Relaxed crystal structures

Ti3Cu4 (I4/mmm), relaxed in r2SCAN:
{"group": "I4/mmm", "cell": {"a": 3.113, "c": 19.793}, "sites": [["Ti", "2a", 0, 0, 0], ["Ti", "4e", 0, 0, 0.293], ["Cu", "4e", 0, 0, 0.1342], ["Cu", "4e", 0, 0, 0.4295]]}

Ti2Cu3 (P4/nmm), relaxed in r2SCAN:
{"group": "P4/nmm", "origin": 2, "cell": {"a": 3.119, "c": 13.921}, "sites": [["Ti", "2c", 0.25, 0.25, 0.0609], ["Ti", "2c", 0.25, 0.25, 0.6459], ["Cu", "2c", 0.25, 0.25, 0.8357], ["Cu", "2c", 0.25, 0.25, 0.2549], ["Cu", "2c", 0.25, 0.25, 0.4556]]}
